Relaxed structures from a DFT study of these cases:
- a single Ru adatom on bare θ-TaN(0001), ending in Ta
- a 2-atom Ru cluster on bare θ-TaN(0001), ending in Ta
- a 3-atom Ru cluster on bare θ-TaN(0001), ending in Ta
- a 4-atom Ru cluster on bare θ-TaN(0001), ending in Ta
- a 5-atom Ru cluster on bare θ-TaN(0001), ending in Ta
- a 6-atom Ru cluster on bare θ-TaN(0001), ending in Ta

They can include metastable forms and reference structures, such as a clean host or a free molecule. Learned potentials proposed many of the starting structures, and made any amorphous part.

A slab (N36Ru5Ta48), relaxed in RPBE with the first 36 atoms held:
89
Lattice="10.1499 0 0 -5.0749 8.79 0 0 0 27.1" pbc="T T F"
Ta 0 0 2
Ta 5.075 0 2
Ta 2.537 1.465 2
Ta 7.612 1.465 2
Ta 0 2.93 2
Ta 5.075 2.93 2
Ta -2.538 4.395 2
Ta 2.537 4.395 2
Ta 0 5.86 2
Ta 5.075 5.86 2
Ta -2.538 7.325 2
Ta 2.537 7.325 2
N 3.383 0 3.44
N 8.458 0 3.44
N 0.846 1.465 3.44
N 5.921 1.465 3.44
N -1.692 2.93 3.44
N 3.383 2.93 3.44
N 0.846 4.395 3.44
N 5.921 4.395 3.44
N -1.692 5.86 3.44
N 3.383 5.86 3.44
N -4.229 7.325 3.44
N 0.846 7.325 3.44
Ta 0 0 4.88
Ta 5.075 0 4.88
Ta 2.537 1.465 4.88
Ta 7.612 1.465 4.88
Ta 0 2.93 4.88
Ta 5.075 2.93 4.88
Ta -2.538 4.395 4.88
Ta 2.537 4.395 4.88
Ta 0 5.86 4.88
Ta 5.075 5.86 4.88
Ta -2.538 7.325 4.88
Ta 2.537 7.325 4.88
N 3.385 0 6.344
N 8.454 0 6.338
N 0.848 1.467 6.338
N 5.92 1.466 6.342
N 3.384 2.929 6.343
N 8.456 2.932 6.344
N 0.846 4.395 6.341
N 5.921 4.395 6.341
N -1.691 5.861 6.343
N 3.381 5.858 6.344
N -4.227 7.324 6.338
N 0.845 7.324 6.342
Ta -0.001 0 7.795
Ta 5.074 0 7.812
Ta 2.542 1.466 7.814
Ta 7.61 1.466 7.81
Ta 0 2.932 7.809
Ta 5.074 2.93 7.815
Ta 2.534 4.395 7.816
Ta 7.609 4.396 7.816
Ta -0.001 5.86 7.815
Ta 5.075 5.858 7.808
Ta -2.533 7.324 7.814
Ta 2.535 7.324 7.81
N 3.401 0 9.242
N 8.447 0 9.22
N 0.857 1.467 9.228
N 5.899 1.469 9.25
N 8.449 2.943 9.248
N 0.841 4.406 9.235
N 5.916 4.384 9.235
N 3.374 5.847 9.248
N -4.218 7.323 9.228
N 0.824 7.321 9.25
N 3.391 2.928 9.255
N -1.683 5.862 9.255
Ta 5.075 0 10.73
Ta 10.146 0 10.688
Ta 5.08 2.95 10.744
Ta 0.005 5.84 10.744
Ta 2.535 1.457 10.763
Ta 7.589 1.475 10.762
Ta -0.004 2.93 10.751
Ta -2.523 4.39 10.761
Ta 2.552 4.4 10.761
Ta 5.071 5.86 10.751
Ta -2.54 7.333 10.763
Ta 2.514 7.315 10.762
Ru 8.602 0 12.705
Ru 0.798 1.431 12.692
Ru 8.5 2.847 12.682
Ru 3.425 5.943 12.682
Ru 5.873 7.359 12.692

A slab (N36Ru5Ta48, net moment 5 μB), relaxed in r2SCAN+rVV10 with the first 36 atoms held:
89
Lattice="10.1499 0 0 -5.0749 8.79 0 0 0 27.1" pbc="T T F"
Ta 0 0 2
Ta 5.075 0 2
Ta 2.537 1.465 2
Ta 7.612 1.465 2
Ta 0 2.93 2
Ta 5.075 2.93 2
Ta -2.538 4.395 2
Ta 2.537 4.395 2
Ta 0 5.86 2
Ta 5.075 5.86 2
Ta -2.538 7.325 2
Ta 2.537 7.325 2
N 3.383 0 3.44
N 8.458 0 3.44
N 0.846 1.465 3.44
N 5.921 1.465 3.44
N -1.692 2.93 3.44
N 3.383 2.93 3.44
N 0.846 4.395 3.44
N 5.921 4.395 3.44
N -1.692 5.86 3.44
N 3.383 5.86 3.44
N -4.229 7.325 3.44
N 0.846 7.325 3.44
Ta 0 0 4.88
Ta 5.075 0 4.88
Ta 2.537 1.465 4.88
Ta 7.612 1.465 4.88
Ta 0 2.93 4.88
Ta 5.075 2.93 4.88
Ta -2.538 4.395 4.88
Ta 2.537 4.395 4.88
Ta 0 5.86 4.88
Ta 5.075 5.86 4.88
Ta -2.538 7.325 4.88
Ta 2.537 7.325 4.88
N 0.845 1.461 6.324
N 5.922 1.464 6.313
N -1.691 2.933 6.322
N 3.381 2.931 6.313
N 0.844 4.393 6.319
N 5.926 4.404 6.326
N -1.694 5.86 6.329
N 3.385 5.862 6.321
N -4.228 7.324 6.329
N 0.843 7.322 6.324
N -1.693 8.787 6.323
N 3.382 8.788 6.319
Ta 5.08 2.939 7.745
Ta 5.075 0.002 7.76
Ta 2.539 1.467 7.76
Ta 7.613 1.467 7.757
Ta 0 2.923 7.768
Ta -2.531 4.4 7.783
Ta 2.538 4.396 7.757
Ta -0.004 5.852 7.772
Ta 5.076 5.869 7.782
Ta -2.538 7.326 7.783
Ta 2.531 7.322 7.767
Ta 5.07 8.782 7.772
N 5.944 1.481 9.127
N 3.386 2.958 9.127
N 3.397 0.025 9.173
N 0.837 1.465 9.19
N 8.466 2.913 9.187
N 0.866 4.356 9.166
N 5.923 4.399 9.192
N -1.687 5.853 9.22
N 3.363 5.859 9.185
N 0.85 7.318 9.189
N 5.911 7.326 9.218
N 3.34 8.788 9.166
Ta 7.589 1.466 10.638
Ta 5.07 2.92 10.593
Ta 2.55 4.373 10.638
Ta 5.122 0.044 10.656
Ta 10.033 0 10.657
Ta 2.552 1.526 10.656
Ta 0.007 2.876 10.667
Ta 7.604 4.323 10.723
Ta 0.061 5.759 10.657
Ta 5.012 5.817 10.719
Ta 2.488 7.304 10.665
Ta -2.496 7.387 10.692
Ru 1.494 0.325 12.487
Ru -0.489 7.315 12.483
Ru 5.794 4.194 12.591
Ru -3.174 6.257 12.675
Ru -2.225 7.887 14.104

A slab (N36Ru5Ta48), relaxed in RPBE with the first 36 atoms held:
89
Lattice="10.1499 0 0 -5.0749 8.79 0 0 0 27.1" pbc="T T F"
Ta 0 0 2
Ta 5.075 0 2
Ta 2.537 1.465 2
Ta 7.612 1.465 2
Ta 0 2.93 2
Ta 5.075 2.93 2
Ta -2.538 4.395 2
Ta 2.537 4.395 2
Ta 0 5.86 2
Ta 5.075 5.86 2
Ta -2.538 7.325 2
Ta 2.537 7.325 2
N 3.383 0 3.44
N 8.458 0 3.44
N 0.846 1.465 3.44
N 5.921 1.465 3.44
N -1.692 2.93 3.44
N 3.383 2.93 3.44
N 0.846 4.395 3.44
N 5.921 4.395 3.44
N -1.692 5.86 3.44
N 3.383 5.86 3.44
N -4.229 7.325 3.44
N 0.846 7.325 3.44
Ta 0 0 4.88
Ta 5.075 0 4.88
Ta 2.537 1.465 4.88
Ta 7.612 1.465 4.88
Ta 0 2.93 4.88
Ta 5.075 2.93 4.88
Ta -2.538 4.395 4.88
Ta 2.537 4.395 4.88
Ta 0 5.86 4.88
Ta 5.075 5.86 4.88
Ta -2.538 7.325 4.88
Ta 2.537 7.325 4.88
N 0.844 1.462 6.346
N 5.922 1.464 6.335
N -1.692 2.933 6.343
N 3.382 2.931 6.335
N 0.844 4.393 6.342
N 5.925 4.402 6.347
N 3.385 5.862 6.343
N -4.229 7.324 6.35
N 0.844 7.322 6.345
N -1.693 8.788 6.344
N 3.382 8.788 6.341
N -1.693 5.86 6.35
Ta 5.076 0.002 7.803
Ta 2.538 1.467 7.803
Ta 7.613 1.467 7.802
Ta 0 2.924 7.812
Ta 5.08 2.939 7.791
Ta -2.532 4.4 7.826
Ta 2.539 4.396 7.802
Ta -0.004 5.852 7.816
Ta 5.076 5.868 7.825
Ta -2.538 7.326 7.827
Ta 2.532 7.322 7.811
Ta 5.07 8.783 7.816
N 3.397 0.023 9.229
N 5.943 1.479 9.197
N 3.385 2.956 9.197
N 0.864 4.36 9.237
N 3.344 8.789 9.237
N 0.837 1.465 9.258
N -1.684 2.917 9.256
N 5.923 4.398 9.259
N -1.69 5.856 9.282
N 3.367 5.86 9.255
N 0.85 7.317 9.257
N 5.915 7.325 9.28
Ta 5.109 0.026 10.743
Ta 10.061 -0.001 10.743
Ta 2.544 1.506 10.742
Ta 7.594 1.458 10.723
Ta -0.007 2.885 10.748
Ta 5.07 2.921 10.677
Ta 2.541 4.374 10.724
Ta 0.045 5.783 10.742
Ta 2.502 7.297 10.747
Ta 7.607 4.34 10.808
Ta 5.026 5.829 10.803
Ta -2.497 7.389 10.79
Ru 1.486 0.377 12.659
Ru 5.784 4.179 12.725
Ru -0.443 7.334 12.655
Ru -3.169 6.269 12.847
Ru -2.221 7.897 14.262

A slab (N36Ru6Ta48), relaxed in PBEsol with the first 36 atoms held:
90
Lattice="10.1499 0 0 -5.0749 8.79 0 0 0 27.1" pbc="T T F"
Ta 0 0 2
Ta 5.075 0 2
Ta 2.537 1.465 2
Ta 7.612 1.465 2
Ta 0 2.93 2
Ta 5.075 2.93 2
Ta -2.538 4.395 2
Ta 2.537 4.395 2
Ta 0 5.86 2
Ta 5.075 5.86 2
Ta -2.538 7.325 2
Ta 2.537 7.325 2
N 3.383 0 3.44
N 8.458 0 3.44
N 0.846 1.465 3.44
N 5.921 1.465 3.44
N -1.692 2.93 3.44
N 3.383 2.93 3.44
N 0.846 4.395 3.44
N 5.921 4.395 3.44
N -1.692 5.86 3.44
N 3.383 5.86 3.44
N -4.229 7.325 3.44
N 0.846 7.325 3.44
Ta 0 0 4.88
Ta 5.075 0 4.88
Ta 2.537 1.465 4.88
Ta 7.612 1.465 4.88
Ta 0 2.93 4.88
Ta 5.075 2.93 4.88
Ta -2.538 4.395 4.88
Ta 2.537 4.395 4.88
Ta 0 5.86 4.88
Ta 5.075 5.86 4.88
Ta -2.538 7.325 4.88
Ta 2.537 7.325 4.88
N 8.459 0.002 6.314
N 0.844 1.462 6.316
N 5.922 1.464 6.314
N 3.385 2.926 6.306
N 8.456 2.93 6.314
N 0.841 4.395 6.306
N 5.924 4.395 6.316
N -1.694 5.86 6.314
N 3.386 5.864 6.306
N -4.228 7.327 6.314
N 0.844 7.328 6.316
N -1.691 8.789 6.314
Ta 2.537 4.395 7.73
Ta 0 0.001 7.764
Ta 5.075 0 7.764
Ta 2.538 1.462 7.753
Ta 7.612 1.465 7.763
Ta -0.003 2.929 7.753
Ta 5.077 2.928 7.753
Ta -2.538 4.395 7.764
Ta -0.003 5.861 7.753
Ta 5.077 5.863 7.753
Ta -2.538 7.325 7.763
Ta 2.539 7.328 7.753
N 3.388 2.923 9.128
N 0.837 4.395 9.128
N 3.388 5.868 9.129
N 8.458 0.019 9.165
N 0.84 1.456 9.162
N 5.937 1.456 9.165
N 8.442 2.92 9.165
N 5.932 4.395 9.162
N -1.708 5.87 9.165
N -4.213 7.335 9.165
N 0.84 7.335 9.162
N -1.692 8.771 9.165
Ta 2.538 4.396 10.544
Ta 2.537 1.452 10.646
Ta 7.612 1.466 10.636
Ta -0.011 2.924 10.646
Ta 5.086 2.924 10.646
Ta -0.011 5.867 10.646
Ta 5.086 5.867 10.646
Ta -2.537 7.325 10.636
Ta 2.538 7.338 10.646
Ta 0.014 0.025 10.652
Ta 7.584 4.395 10.652
Ta 0.014 8.765 10.652
Ru 0.933 1.616 12.544
Ru 5.75 4.395 12.543
Ru 0.931 7.178 12.543
Ru 3.301 3.071 12.56
Ru 1.009 4.395 12.56
Ru 3.301 5.719 12.562

A slab (N36Ru6Ta48), relaxed in PBEsol with the first 36 atoms held:
90
Lattice="10.1499 0 0 -5.0749 8.79 0 0 0 27.1" pbc="T T F"
Ta 0 0 2
Ta 5.075 0 2
Ta 2.537 1.465 2
Ta 7.612 1.465 2
Ta 0 2.93 2
Ta 5.075 2.93 2
Ta -2.538 4.395 2
Ta 2.537 4.395 2
Ta 0 5.86 2
Ta 5.075 5.86 2
Ta -2.538 7.325 2
Ta 2.537 7.325 2
N 3.383 0 3.44
N 8.458 0 3.44
N 0.846 1.465 3.44
N 5.921 1.465 3.44
N -1.692 2.93 3.44
N 3.383 2.93 3.44
N 0.846 4.395 3.44
N 5.921 4.395 3.44
N -1.692 5.86 3.44
N 3.383 5.86 3.44
N -4.229 7.325 3.44
N 0.846 7.325 3.44
Ta 0 0 4.88
Ta 5.075 0 4.88
Ta 2.537 1.465 4.88
Ta 7.612 1.465 4.88
Ta 0 2.93 4.88
Ta 5.075 2.93 4.88
Ta -2.538 4.395 4.88
Ta 2.537 4.395 4.88
Ta 0 5.86 4.88
Ta 5.075 5.86 4.88
Ta -2.538 7.325 4.88
Ta 2.537 7.325 4.88
N 3.383 0 6.316
N 8.461 0.003 6.308
N 0.848 1.466 6.314
N 5.918 1.468 6.316
N -1.692 2.933 6.311
N 3.383 2.929 6.316
N 0.845 4.393 6.314
N 5.92 4.394 6.314
N -1.693 5.861 6.315
N 3.384 5.855 6.31
N -4.224 7.326 6.317
N 0.842 7.324 6.31
Ta 7.613 1.468 7.747
Ta 2.539 7.324 7.736
Ta 0.003 0.001 7.754
Ta 5.073 0 7.757
Ta 2.539 1.467 7.763
Ta 0.001 2.931 7.755
Ta 5.076 2.932 7.765
Ta -2.54 4.397 7.758
Ta 2.536 4.389 7.758
Ta -0.005 5.857 7.755
Ta 5.077 5.86 7.755
Ta -2.535 7.329 7.767
N 8.462 0.007 9.125
N 0.836 4.38 9.147
N 3.381 5.846 9.141
N 0.846 7.311 9.145
N 3.378 0.012 9.162
N 0.856 1.48 9.165
N 5.915 1.48 9.165
N 3.38 2.917 9.176
N -1.687 2.96 9.152
N 5.929 4.39 9.157
N -1.701 5.851 9.168
N -4.215 7.331 9.173
Ta 0 0.035 10.647
Ta 2.542 1.423 10.637
Ta 7.622 1.513 10.617
Ta -0.01 2.94 10.62
Ta 2.519 4.385 10.649
Ta 7.598 4.415 10.626
Ta 0.009 5.845 10.63
Ta 5.078 5.861 10.639
Ta 2.539 7.304 10.57
Ta 5.1 0.003 10.653
Ta 5.041 2.919 10.653
Ta -2.531 7.319 10.674
Ru 6.153 1.322 12.544
Ru 0.973 7.268 12.523
Ru 5.719 7.394 12.536
Ru 3.4 5.939 12.576
Ru 3.213 8.665 12.709
Ru 4.144 7.397 14.434

A slab (N36Ru6Ta48, net moment 5.8 μB), relaxed in r2SCAN+rVV10 with the first 36 atoms held:
90
Lattice="10.1499 0 0 -5.0749 8.79 0 0 0 27.1" pbc="T T F"
Ta 0 0 2
Ta 5.075 0 2
Ta 2.537 1.465 2
Ta 7.612 1.465 2
Ta 0 2.93 2
Ta 5.075 2.93 2
Ta -2.538 4.395 2
Ta 2.537 4.395 2
Ta 0 5.86 2
Ta 5.075 5.86 2
Ta -2.538 7.325 2
Ta 2.537 7.325 2
N 3.383 0 3.44
N 8.458 0 3.44
N 0.846 1.465 3.44
N 5.921 1.465 3.44
N -1.692 2.93 3.44
N 3.383 2.93 3.44
N 0.846 4.395 3.44
N 5.921 4.395 3.44
N -1.692 5.86 3.44
N 3.383 5.86 3.44
N -4.229 7.325 3.44
N 0.846 7.325 3.44
Ta 0 0 4.88
Ta 5.075 0 4.88
Ta 2.537 1.465 4.88
Ta 7.612 1.465 4.88
Ta 0 2.93 4.88
Ta 5.075 2.93 4.88
Ta -2.538 4.395 4.88
Ta 2.537 4.395 4.88
Ta 0 5.86 4.88
Ta 5.075 5.86 4.88
Ta -2.538 7.325 4.88
Ta 2.537 7.325 4.88
N 8.459 0.001 6.319
N 0.844 1.462 6.322
N 5.921 1.464 6.319
N 3.385 2.926 6.313
N 8.457 2.93 6.319
N 0.841 4.395 6.313
N 5.924 4.395 6.322
N -1.693 5.86 6.319
N 3.385 5.864 6.313
N -4.229 7.326 6.319
N 0.844 7.328 6.322
N -1.691 8.789 6.319
Ta 2.537 4.395 7.743
Ta 0 0 7.774
Ta 5.075 0 7.774
Ta 2.538 1.463 7.765
Ta 7.612 1.465 7.774
Ta -0.003 2.929 7.765
Ta 5.076 2.928 7.765
Ta -2.538 4.395 7.774
Ta -0.003 5.86 7.765
Ta 5.076 5.862 7.765
Ta -2.538 7.325 7.774
Ta 2.538 7.327 7.765
N 8.456 0.017 9.179
N 0.839 1.454 9.181
N 5.936 1.459 9.179
N 3.386 2.924 9.151
N 8.445 2.92 9.179
N 0.839 4.395 9.151
N 5.933 4.395 9.181
N -1.705 5.87 9.179
N 3.386 5.866 9.151
N -4.214 7.332 9.179
N 0.839 7.336 9.181
N -1.694 8.773 9.179
Ta 2.537 4.395 10.574
Ta 0.009 0.017 10.671
Ta 2.536 1.448 10.674
Ta 7.612 1.465 10.662
Ta -0.014 2.92 10.674
Ta 5.09 2.923 10.674
Ta 7.592 4.395 10.671
Ta -0.014 5.87 10.674
Ta 5.09 5.867 10.674
Ta -2.538 7.325 10.662
Ta 2.536 7.341 10.674
Ta 0.009 8.773 10.671
Ru 0.925 1.603 12.581
Ru 3.301 3.071 12.596
Ru 1.008 4.395 12.596
Ru 5.763 4.395 12.58
Ru 3.302 5.719 12.596
Ru 0.924 7.188 12.58

A slab (N36Ru6Ta48), relaxed in RPBE with the first 36 atoms held:
90
Lattice="10.1499 0 0 -5.0749 8.79 0 0 0 27.1" pbc="T T F"
Ta 0 0 2
Ta 5.075 0 2
Ta 2.537 1.465 2
Ta 7.612 1.465 2
Ta 0 2.93 2
Ta 5.075 2.93 2
Ta -2.538 4.395 2
Ta 2.537 4.395 2
Ta 0 5.86 2
Ta 5.075 5.86 2
Ta -2.538 7.325 2
Ta 2.537 7.325 2
N 3.383 0 3.44
N 8.458 0 3.44
N 0.846 1.465 3.44
N 5.921 1.465 3.44
N -1.692 2.93 3.44
N 3.383 2.93 3.44
N 0.846 4.395 3.44
N 5.921 4.395 3.44
N -1.692 5.86 3.44
N 3.383 5.86 3.44
N -4.229 7.325 3.44
N 0.846 7.325 3.44
Ta 0 0 4.88
Ta 5.075 0 4.88
Ta 2.537 1.465 4.88
Ta 7.612 1.465 4.88
Ta 0 2.93 4.88
Ta 5.075 2.93 4.88
Ta -2.538 4.395 4.88
Ta 2.537 4.395 4.88
Ta 0 5.86 4.88
Ta 5.075 5.86 4.88
Ta -2.538 7.325 4.88
Ta 2.537 7.325 4.88
N 8.458 0.001 6.341
N 0.844 1.463 6.344
N 5.921 1.464 6.341
N 3.385 2.927 6.335
N 8.457 2.93 6.341
N 0.842 4.395 6.335
N 5.923 4.395 6.344
N -1.693 5.86 6.341
N 3.385 5.863 6.335
N -4.229 7.326 6.341
N 0.844 7.327 6.344
N -1.691 8.789 6.341
Ta 0 0 7.817
Ta 5.075 0 7.817
Ta 2.538 1.463 7.81
Ta 7.612 1.465 7.816
Ta -0.002 2.93 7.81
Ta 5.076 2.928 7.81
Ta -2.538 4.395 7.817
Ta 2.537 4.395 7.792
Ta -0.003 5.86 7.81
Ta 5.076 5.862 7.81
Ta -2.538 7.325 7.816
Ta 2.538 7.327 7.81
N 8.456 0.015 9.246
N 0.84 1.455 9.248
N 5.935 1.459 9.246
N 3.387 2.924 9.22
N 8.446 2.921 9.246
N 0.838 4.395 9.22
N 5.932 4.395 9.248
N -1.704 5.869 9.246
N 3.387 5.867 9.22
N -4.215 7.331 9.246
N 0.84 7.335 9.248
N -1.694 8.775 9.246
Ta 7.612 1.465 10.744
Ta 2.537 4.395 10.668
Ta -2.538 7.325 10.744
Ta 0.007 0.013 10.756
Ta 2.534 1.448 10.764
Ta -0.013 2.919 10.764
Ta 5.091 2.925 10.764
Ta 7.597 4.395 10.756
Ta -0.013 5.871 10.764
Ta 5.09 5.866 10.764
Ta 2.534 7.341 10.764
Ta 0.007 8.777 10.756
Ru 0.907 1.572 12.709
Ru 3.312 3.053 12.73
Ru 0.988 4.395 12.73
Ru 5.798 4.395 12.709
Ru 3.312 5.737 12.73
Ru 0.907 7.218 12.709

A slab (N36Ru6Ta48, net moment 7.9 μB), relaxed in r2SCAN+rVV10 with the first 36 atoms held:
90
Lattice="10.1499 0 0 -5.0749 8.79 0 0 0 27.1" pbc="T T F"
Ta 0 0 2
Ta 5.075 0 2
Ta 2.537 1.465 2
Ta 7.612 1.465 2
Ta 0 2.93 2
Ta 5.075 2.93 2
Ta -2.538 4.395 2
Ta 2.537 4.395 2
Ta 0 5.86 2
Ta 5.075 5.86 2
Ta -2.538 7.325 2
Ta 2.537 7.325 2
N 3.383 0 3.44
N 8.458 0 3.44
N 0.846 1.465 3.44
N 5.921 1.465 3.44
N -1.692 2.93 3.44
N 3.383 2.93 3.44
N 0.846 4.395 3.44
N 5.921 4.395 3.44
N -1.692 5.86 3.44
N 3.383 5.86 3.44
N -4.229 7.325 3.44
N 0.846 7.325 3.44
Ta 0 0 4.88
Ta 5.075 0 4.88
Ta 2.537 1.465 4.88
Ta 7.612 1.465 4.88
Ta 0 2.93 4.88
Ta 5.075 2.93 4.88
Ta -2.538 4.395 4.88
Ta 2.537 4.395 4.88
Ta 0 5.86 4.88
Ta 5.075 5.86 4.88
Ta -2.538 7.325 4.88
Ta 2.537 7.325 4.88
N 3.383 0.001 6.32
N 8.461 0.003 6.315
N 0.847 1.465 6.32
N 5.918 1.468 6.322
N -1.692 2.932 6.318
N 3.383 2.929 6.322
N 0.845 4.393 6.32
N 5.92 4.394 6.321
N -1.692 5.86 6.32
N 3.384 5.856 6.317
N -4.226 7.326 6.323
N 0.843 7.324 6.316
Ta 0.002 0.001 7.768
Ta 5.074 0.001 7.766
Ta 2.538 1.466 7.773
Ta 7.612 1.467 7.76
Ta 0 2.93 7.767
Ta 5.075 2.933 7.777
Ta -2.539 4.396 7.77
Ta 2.536 4.391 7.77
Ta -0.004 5.856 7.766
Ta 5.076 5.86 7.768
Ta -2.536 7.328 7.773
Ta 2.539 7.325 7.75
N 8.463 0.005 9.149
N 3.38 0.014 9.173
N 0.856 1.478 9.186
N 5.912 1.477 9.185
N 3.376 2.923 9.192
N -1.686 2.953 9.172
N 0.836 4.379 9.169
N 5.93 4.394 9.178
N 3.381 5.848 9.163
N -1.699 5.85 9.179
N -4.212 7.328 9.188
N 0.846 7.314 9.165
Ta 7.614 1.505 10.645
Ta -0.009 2.932 10.65
Ta 2.544 7.308 10.605
Ta 0.007 0.016 10.681
Ta 2.546 1.442 10.66
Ta 5.054 2.92 10.682
Ta 2.515 4.383 10.666
Ta 7.597 4.409 10.659
Ta 0.004 5.855 10.657
Ta 5.084 5.872 10.678
Ta -2.513 7.313 10.67
Ta 0.015 8.787 10.674
Ru 6.105 1.317 12.575
Ru 0.966 7.25 12.57
Ru 5.783 7.376 12.597
Ru 3.407 5.966 12.66
Ru 3.251 8.661 12.694
Ru 4.162 7.381 14.564

A slab (N36Ru6Ta48, net moment 2.1 μB), relaxed in RPBE with the first 36 atoms held:
90
Lattice="10.1499 0 0 -5.0749 8.79 0 0 0 27.1" pbc="T T F"
Ta 0 0 2
Ta 5.075 0 2
Ta 2.537 1.465 2
Ta 7.612 1.465 2
Ta 0 2.93 2
Ta 5.075 2.93 2
Ta -2.538 4.395 2
Ta 2.537 4.395 2
Ta 0 5.86 2
Ta 5.075 5.86 2
Ta -2.538 7.325 2
Ta 2.537 7.325 2
N 3.383 0 3.44
N 8.458 0 3.44
N 0.846 1.465 3.44
N 5.921 1.465 3.44
N -1.692 2.93 3.44
N 3.383 2.93 3.44
N 0.846 4.395 3.44
N 5.921 4.395 3.44
N -1.692 5.86 3.44
N 3.383 5.86 3.44
N -4.229 7.325 3.44
N 0.846 7.325 3.44
Ta 0 0 4.88
Ta 5.075 0 4.88
Ta 2.537 1.465 4.88
Ta 7.612 1.465 4.88
Ta 0 2.93 4.88
Ta 5.075 2.93 4.88
Ta -2.538 4.395 4.88
Ta 2.537 4.395 4.88
Ta 0 5.86 4.88
Ta 5.075 5.86 4.88
Ta -2.538 7.325 4.88
Ta 2.537 7.325 4.88
N 3.384 0 6.343
N 8.46 0.002 6.337
N 0.847 1.465 6.342
N 5.918 1.467 6.344
N -1.692 2.932 6.339
N 3.383 2.929 6.343
N 0.845 4.393 6.341
N 5.92 4.395 6.342
N -1.693 5.86 6.341
N 3.384 5.857 6.339
N -4.226 7.326 6.345
N 0.843 7.325 6.338
Ta 0.002 0.001 7.813
Ta 5.074 0.001 7.813
Ta 2.539 1.466 7.816
Ta 7.613 1.466 7.805
Ta 0 2.93 7.808
Ta 5.076 2.932 7.819
Ta 2.536 4.391 7.813
Ta 7.61 4.397 7.811
Ta -0.004 5.857 7.809
Ta 5.076 5.86 7.813
Ta -2.536 7.329 7.819
Ta 2.539 7.324 7.798
N 3.381 0.011 9.243
N 8.461 0.006 9.217
N -1.688 2.953 9.237
N 0.836 4.378 9.231
N 5.928 4.394 9.24
N 3.38 5.848 9.233
N -1.7 5.851 9.246
N 0.846 7.313 9.234
N 0.856 1.478 9.25
N 5.915 1.478 9.253
N 3.378 2.921 9.258
N -4.214 7.331 9.259
Ta 2.541 1.435 10.744
Ta 7.617 1.508 10.733
Ta -0.008 2.935 10.729
Ta 7.597 4.408 10.737
Ta 0.002 5.846 10.737
Ta 2.538 7.302 10.696
Ta 0.004 0.025 10.77
Ta 5.096 0.003 10.77
Ta 5.047 2.928 10.761
Ta 2.519 4.38 10.758
Ta 5.082 5.869 10.76
Ta -2.518 7.319 10.769
Ru 6.126 1.351 12.703
Ru 0.945 7.239 12.686
Ru 5.766 7.395 12.713
Ru 3.424 5.931 12.758
Ru 3.23 8.662 12.888
Ru 4.177 7.39 14.694
